Relaxed structures from a DFT study of AlHCp adsorbed on Al-terminated Al3Ta(110)

They can include metastable forms and reference structures, such as a clean host or a free molecule. Learned potentials proposed many of the starting structures, and made any amorphous part.

A slab (Al67C5H6Ta18), relaxed in rev-vdW-DF2 with the first 48 atoms held:
96
Lattice="10.8783 0 0 -2.7196 12.8247 0 0 0 25" pbc="T T F"
Al 1.36 2.138 6
Al 4.079 2.138 6
Al 6.799 2.138 6
Al 9.518 2.138 6
Al -1.36 6.412 6
Al 1.36 6.412 6
Al 4.079 6.412 6
Al 6.799 6.412 6
Al -1.36 10.687 6
Al 1.36 10.687 6
Al 4.079 10.687 6
Al 6.799 10.687 6
Al 0 0 7.36
Ta 2.72 0 7.36
Al 5.439 0 7.36
Ta 8.159 0 7.36
Ta 0 4.275 7.36
Al 2.72 4.275 7.36
Ta 5.439 4.275 7.36
Al 8.159 4.275 7.36
Al 0 8.55 7.36
Ta 2.72 8.55 7.36
Al 5.439 8.55 7.36
Ta 8.159 8.55 7.36
Al 1.36 2.138 8.72
Al 4.079 2.138 8.72
Al 6.799 2.138 8.72
Al 9.518 2.138 8.72
Al -1.36 6.412 8.72
Al 1.36 6.412 8.72
Al 4.079 6.412 8.72
Al 6.799 6.412 8.72
Al -1.36 10.687 8.72
Al 1.36 10.687 8.72
Al 4.079 10.687 8.72
Al 6.799 10.687 8.72
Ta 0 0 10.079
Al 2.72 0 10.079
Ta 5.439 0 10.079
Al 8.159 0 10.079
Al 0 4.275 10.079
Ta 2.72 4.275 10.079
Al 5.439 4.275 10.079
Ta 8.159 4.275 10.079
Ta 0 8.55 10.079
Al 2.72 8.55 10.079
Ta 5.439 8.55 10.079
Al 8.159 8.55 10.079
Al 1.359 2.138 11.407
Al 4.082 2.138 11.415
Al 6.796 2.139 11.399
Al 9.52 2.142 11.4
Al -1.36 6.411 11.415
Al 1.357 6.41 11.412
Al 4.077 6.416 11.411
Al 6.8 6.411 11.418
Al -1.359 10.683 11.411
Al 1.362 10.68 11.406
Al 4.079 10.688 11.43
Al 6.796 10.701 11.431
Ta 8.158 0.037 12.792
Ta 0.004 4.268 12.784
Ta 5.435 4.276 12.788
Ta 2.705 8.548 12.786
Ta 8.156 8.543 12.778
Ta 0.002 12.821 12.784
Al 2.72 4.28 12.997
Al 8.161 4.27 13.002
Al -0.015 8.534 13.001
Al 5.438 8.543 13.018
Al -2.707 12.819 12.969
Al 2.714 12.795 12.996
Al 1.371 2.147 14.035
Al 4.07 2.138 14.048
Al 6.76 2.159 14.043
Al 1.354 6.41 14.048
Al 1.309 10.663 14.034
Al 9.546 2.144 14.063
Al 4.076 6.41 14.053
Al 6.802 6.407 14.059
Al 9.515 6.406 14.059
Al 6.827 10.639 14.085
Al -1.367 10.682 14.061
Al 4.005 10.583 14.172
Al 5.245 12.517 15.368
H 4.129 11.231 15.842
H 9.406 3.604 16.384
C 8.886 2.673 16.612
H 6.737 3.33 16.628
C 7.467 2.531 16.746
H 10.556 1.239 16.945
C 9.488 1.45 16.926
C 8.45 0.502 17.247
C 7.192 1.222 17.161
H 6.213 0.816 17.408
H 5.884 12.424 17.844

A slab (Al67C5H6Ta18), relaxed in rev-vdW-DF2 with the first 48 atoms held:
96
Lattice="10.8783 0 0 -2.7196 12.8247 0 0 0 25" pbc="T T F"
Al 1.36 2.138 6
Al 4.079 2.138 6
Al 6.799 2.138 6
Al 9.518 2.138 6
Al -1.36 6.412 6
Al 1.36 6.412 6
Al 4.079 6.412 6
Al 6.799 6.412 6
Al -1.36 10.687 6
Al 1.36 10.687 6
Al 4.079 10.687 6
Al 6.799 10.687 6
Al 0 0 7.36
Ta 2.72 0 7.36
Al 5.439 0 7.36
Ta 8.159 0 7.36
Ta 0 4.275 7.36
Al 2.72 4.275 7.36
Ta 5.439 4.275 7.36
Al 8.159 4.275 7.36
Al 0 8.55 7.36
Ta 2.72 8.55 7.36
Al 5.439 8.55 7.36
Ta 8.159 8.55 7.36
Al 1.36 2.138 8.72
Al 4.079 2.138 8.72
Al 6.799 2.138 8.72
Al 9.518 2.138 8.72
Al -1.36 6.412 8.72
Al 1.36 6.412 8.72
Al 4.079 6.412 8.72
Al 6.799 6.412 8.72
Al -1.36 10.687 8.72
Al 1.36 10.687 8.72
Al 4.079 10.687 8.72
Al 6.799 10.687 8.72
Ta 0 0 10.079
Al 2.72 0 10.079
Ta 5.439 0 10.079
Al 8.159 0 10.079
Al 0 4.275 10.079
Ta 2.72 4.275 10.079
Al 5.439 4.275 10.079
Ta 8.159 4.275 10.079
Ta 0 8.55 10.079
Al 2.72 8.55 10.079
Ta 5.439 8.55 10.079
Al 8.159 8.55 10.079
Al 1.36 2.137 11.407
Al 4.077 2.133 11.4
Al 6.801 2.136 11.398
Al 9.515 2.137 11.415
Al -1.362 6.42 11.406
Al 1.358 6.417 11.411
Al 4.082 6.399 11.431
Al 6.799 6.412 11.43
Al -1.358 10.689 11.412
Al 1.36 10.689 11.415
Al 4.078 10.689 11.418
Al 6.801 10.683 11.411
Ta 2.715 0.007 12.784
Ta 5.439 4.237 12.792
Ta -0.003 4.279 12.784
Ta 2.721 8.557 12.778
Ta 8.172 8.551 12.786
Ta 5.443 12.823 12.789
Al 5.437 0.005 13.002
Al 2.707 4.28 12.969
Al 8.164 4.305 12.996
Al 0.014 8.565 13.001
Al 5.44 8.556 13.018
Al 8.158 12.819 12.997
Al 1.348 2.127 14.034
Al 6.838 2.116 14.042
Al 9.528 2.137 14.048
Al -1.31 6.436 14.034
Al -1.355 10.689 14.048
Al 4.052 2.13 14.063
Al 1.366 6.417 14.061
Al 4.05 6.461 14.084
Al 1.363 10.693 14.059
Al 4.076 10.693 14.059
Al 6.802 10.689 14.053
Al 6.871 6.515 14.173
Al 5.626 4.582 15.368
H 6.742 5.868 15.844
H 4.224 0.653 16.376
H 6.884 0.978 16.648
C 4.724 1.594 16.608
C 6.138 1.763 16.758
C 4.095 2.807 16.911
H 3.023 2.998 16.92
C 6.383 3.077 17.173
C 5.112 3.775 17.243
H 7.352 3.502 17.433
H 4.934 4.677 17.833

A slab (Al67C5H6Ta18), relaxed in rev-vdW-DF2 with the first 48 atoms held:
96
Lattice="10.8783 0 0 -2.7196 12.8247 0 0 0 25" pbc="T T F"
Al 1.36 2.138 6
Al 4.079 2.138 6
Al 6.799 2.138 6
Al 9.518 2.138 6
Al -1.36 6.412 6
Al 1.36 6.412 6
Al 4.079 6.412 6
Al 6.799 6.412 6
Al -1.36 10.687 6
Al 1.36 10.687 6
Al 4.079 10.687 6
Al 6.799 10.687 6
Al 0 0 7.36
Ta 2.72 0 7.36
Al 5.439 0 7.36
Ta 8.159 0 7.36
Ta 0 4.275 7.36
Al 2.72 4.275 7.36
Ta 5.439 4.275 7.36
Al 8.159 4.275 7.36
Al 0 8.55 7.36
Ta 2.72 8.55 7.36
Al 5.439 8.55 7.36
Ta 8.159 8.55 7.36
Al 1.36 2.138 8.72
Al 4.079 2.138 8.72
Al 6.799 2.138 8.72
Al 9.518 2.138 8.72
Al -1.36 6.412 8.72
Al 1.36 6.412 8.72
Al 4.079 6.412 8.72
Al 6.799 6.412 8.72
Al -1.36 10.687 8.72
Al 1.36 10.687 8.72
Al 4.079 10.687 8.72
Al 6.799 10.687 8.72
Ta 0 0 10.079
Al 2.72 0 10.079
Ta 5.439 0 10.079
Al 8.159 0 10.079
Al 0 4.275 10.079
Ta 2.72 4.275 10.079
Al 5.439 4.275 10.079
Ta 8.159 4.275 10.079
Ta 0 8.55 10.079
Al 2.72 8.55 10.079
Ta 5.439 8.55 10.079
Al 8.159 8.55 10.079
Al 1.358 2.136 11.413
Al 4.08 2.14 11.415
Al 6.801 2.135 11.415
Al 9.52 2.137 11.412
Al 1.364 6.425 11.429
Al 4.08 6.412 11.429
Al 6.796 6.405 11.406
Al 9.516 6.409 11.411
Al -1.359 10.688 11.407
Al 1.357 10.692 11.4
Al 4.082 10.689 11.398
Al 6.797 10.688 11.416
Ta 0.002 4.268 12.776
Ta 5.453 4.273 12.79
Ta 8.156 8.546 12.784
Ta 2.719 8.585 12.793
Ta -0.004 12.82 12.786
Ta 5.442 12.823 12.786
Al -0.002 0.006 12.996
Al 2.721 4.268 13.019
Al 8.172 4.261 13.002
Al -0.013 8.546 12.972
Al 5.444 8.519 12.994
Al 2.716 12.819 13.004
Al 6.851 6.389 14.034
Al -1.373 10.698 14.033
Al 4.118 10.71 14.039
Al 6.806 10.687 14.05
Al 1.362 2.131 14.051
Al 4.081 2.134 14.058
Al 6.799 2.137 14.055
Al 9.52 2.132 14.051
Al -1.351 6.407 14.06
Al 1.332 6.365 14.077
Al 1.333 10.694 14.066
Al 4.15 6.309 14.171
Al 2.925 8.251 15.368
H 4.033 6.959 15.843
H 1.394 12.11 16.398
C 1.927 11.186 16.623
H 4.065 11.877 16.659
C 3.345 11.066 16.773
H 0.277 9.72 16.927
C 1.341 9.95 16.924
C 3.638 9.76 17.183
C 2.39 9.019 17.253
H 4.621 9.369 17.441
H 2.245 8.106 17.834

A slab (Al67C5H6Ta18), relaxed in rev-vdW-DF2 with the first 48 atoms held:
96
Lattice="10.8783 0 0 -2.7196 12.8247 0 0 0 25" pbc="T T F"
Al 1.36 2.138 6
Al 4.079 2.138 6
Al 6.799 2.138 6
Al 9.518 2.138 6
Al -1.36 6.412 6
Al 1.36 6.412 6
Al 4.079 6.412 6
Al 6.799 6.412 6
Al -1.36 10.687 6
Al 1.36 10.687 6
Al 4.079 10.687 6
Al 6.799 10.687 6
Al 0 0 7.36
Ta 2.72 0 7.36
Al 5.439 0 7.36
Ta 8.159 0 7.36
Ta 0 4.275 7.36
Al 2.72 4.275 7.36
Ta 5.439 4.275 7.36
Al 8.159 4.275 7.36
Al 0 8.55 7.36
Ta 2.72 8.55 7.36
Al 5.439 8.55 7.36
Ta 8.159 8.55 7.36
Al 1.36 2.138 8.72
Al 4.079 2.138 8.72
Al 6.799 2.138 8.72
Al 9.518 2.138 8.72
Al -1.36 6.412 8.72
Al 1.36 6.412 8.72
Al 4.079 6.412 8.72
Al 6.799 6.412 8.72
Al -1.36 10.687 8.72
Al 1.36 10.687 8.72
Al 4.079 10.687 8.72
Al 6.799 10.687 8.72
Ta 0 0 10.079
Al 2.72 0 10.079
Ta 5.439 0 10.079
Al 8.159 0 10.079
Al 0 4.275 10.079
Ta 2.72 4.275 10.079
Al 5.439 4.275 10.079
Ta 8.159 4.275 10.079
Ta 0 8.55 10.079
Al 2.72 8.55 10.079
Ta 5.439 8.55 10.079
Al 8.159 8.55 10.079
Al 1.361 2.14 11.407
Al 4.077 2.138 11.418
Al 6.796 2.135 11.415
Al 9.517 2.134 11.398
Al -1.358 6.406 11.397
Al 1.358 6.414 11.428
Al 4.077 6.418 11.404
Al 6.798 6.413 11.412
Al -1.358 10.689 11.416
Al 1.361 10.687 11.413
Al 4.081 10.69 11.411
Al 6.799 10.687 11.412
Ta -0.009 4.271 12.804
Ta 5.434 4.275 12.785
Ta 2.735 8.553 12.786
Ta 8.162 8.551 12.782
Ta 0.002 12.822 12.79
Ta 5.436 12.816 12.787
Al 5.438 0 13.011
Al 2.72 4.311 12.991
Al 8.14 4.268 12.977
Al 0.005 8.554 13.025
Al 5.452 8.559 12.997
Al 8.157 12.811 13.015
Al 1.379 2.106 14.034
Al 9.491 2.108 14.015
Al 4.122 6.433 14.031
Al 9.489 6.435 14.008
Al 4.079 10.68 14.049
Al 4.081 2.144 14.059
Al 6.79 2.135 14.058
Al 6.803 6.413 14.053
Al -1.358 10.686 14.057
Al 1.362 10.684 14.056
Al 6.801 10.686 14.055
Al 1.429 6.501 14.156
Al 0.281 4.537 15.453
H 1.324 5.9 15.812
H 8.926 4.13 16.866
H 0.189 2.491 17.219
C 9.912 4.445 17.212
C 0.19 3.568 17.387
C -0.655 5.668 17.863
H -1.298 6.546 17.88
C 1.147 4.295 18.151
H 2.135 3.929 18.421
C 0.625 5.564 18.436
H 1.153 6.364 18.951
